Hexagonal MgTa2C from first principles

MgTa2C was modelled from MgTi2C (P63/mmc; itself a constructed crystal) by replacing Ti by Ta.

Our DFT code relaxed the cell in r2SCAN, with our DFT code's soft PAW datasets, plane waves to 500 eV, Gaussian smearing of 0.1 eV. A copy was also relaxed with PBEsol (our DFT code).

Computing times, on virtual CPUs of a shared AMD EPYC server
Method | k-points | One run
r2SCAN (our DFT code) | 13×13×3 | 35 s on 1 CPU
PBEsol (our DFT code) | 13×13×3 | 21 s on 1 CPU
r2SCAN-L (VASP) | 13×13×3 | not given
revTPSS (VASP) | 13×13×3 | not given
sX-LDA (VASP) | 10×10×2 | not given
HSE06 (our DFT code) | 11×11×3 | 31 s on 6 CPUs
One run is the wall time to compute the 8-atom cell from scratch, at fixed geometry with those k-points, plus any analysis of its bands, orbitals and charges, which differs between methods. sX-LDA (VASP) takes its exact exchange from every second k-point along each axis.

The formation energy's elemental references include diamond-cubic C. The resistivity is only the part that phonons cause in a perfect, ordered crystal, by the Boltzmann equation with harmonic phonons and no thermal expansion. In tests, half of 74 compounds measured 1.1 to 2 times r2SCAN's value, or 1.2 to 2.1 times PBEsol's, in part from their defects. A quarter measured more, carbides often several times as much, and a few about a third less than was computed. Spin-orbit coupling is left out, and can matter with Ta: in tests with Ta, W, Re, Ir and Pt, leaving it out put the resistivity 4 to 36% low. The mean over directions is the inverse of the mean conductivity, and is near a polycrystal's value.

The crystal is hexagonal (P63/mmc). Its primitive cell in extended XYZ format, in Å:
8
Lattice="3.1125 0 0 -1.5562 2.6955 0 0 0 14.9124" pbc="T T T"
C 0 0 0
C 0 0 7.456
Mg 0 1.797 3.728
Mg 1.556 0.898 11.184
Ta 0 1.797 8.674
Ta 1.556 0.898 6.239
Ta 1.556 0.898 1.217
Ta 0 1.797 13.695

Property | r2SCAN | PBEsol
Formation energy (eV/atom) | −0.374 | −0.339
Volume per atom (Å³) | 15.64 | 15.43
Resistivity from phonons at 300 K (mean over directions), in μΩ cm | 32.7 | 34.7
Bulk modulus (GPa) | n/a | 151

It has no band gap in r2SCAN, and the states at the Fermi level are mainly Ta d. It has none in sX-LDA or HSE06 either.

At 0 K, r2SCAN finds no imaginary vibration in a supercell of 400 atoms.